Relaxed structures: PtTeS on MoSeTe

In the stack, the two sheets are strained by up to about 3% to share a cell.

The stack (Mo9Pt7S7Se9Te16), relaxed in r2SCAN+rVV10:
48
Lattice="10.1055 0 0 -5.0527 8.7516 0 0 0 23.5944" pbc="T T F"
Se 0.002 1.946 6.977
Se 3.37 1.944 6.981
Se 6.736 1.947 6.979
Se -1.683 4.864 6.98
Se 1.684 4.863 6.98
Se 5.052 4.862 6.981
Se -3.367 7.777 6.978
Se -0.001 7.779 6.98
Se 3.366 7.779 6.977
Mo 6.733 0.003 8.602
Mo -1.682 2.92 8.601
Mo 1.688 2.918 8.603
Mo 5.052 2.918 8.608
Mo 0.001 5.836 8.607
Mo 3.367 5.834 8.605
Mo 6.737 5.831 8.606
Mo -1.685 8.749 8.606
Mo 5.052 8.749 8.596
Te 0.006 1.94 10.467
Te 3.369 1.939 10.486
Te 6.743 1.951 10.479
Te -1.678 4.862 10.486
Te 1.685 4.862 10.487
Te 5.05 4.864 10.487
Te -3.375 7.773 10.478
Te -0.002 7.782 10.488
Te 3.362 7.787 10.471
S 6.08 1 13.974
S -0.42 2.259 13.984
S 3.199 3.505 13.97
S 6.802 4.757 13.971
S 0.309 6.003 13.968
S 3.926 7.244 13.98
S -2.567 8.512 13.975
Pt 0.312 0.17 15.153
Pt 3.919 1.42 15.157
Pt 7.526 2.671 15.154
Pt 1.031 3.923 15.154
Pt 4.641 5.17 15.157
Pt -1.854 6.421 15.151
Pt 1.752 7.67 15.152
Te 8.25 0.586 16.555
Te 1.754 1.839 16.559
Te 5.362 3.087 16.565
Te -1.135 4.338 16.557
Te 2.476 5.587 16.56
Te 6.086 6.838 16.558
Te -0.412 8.088 16.558
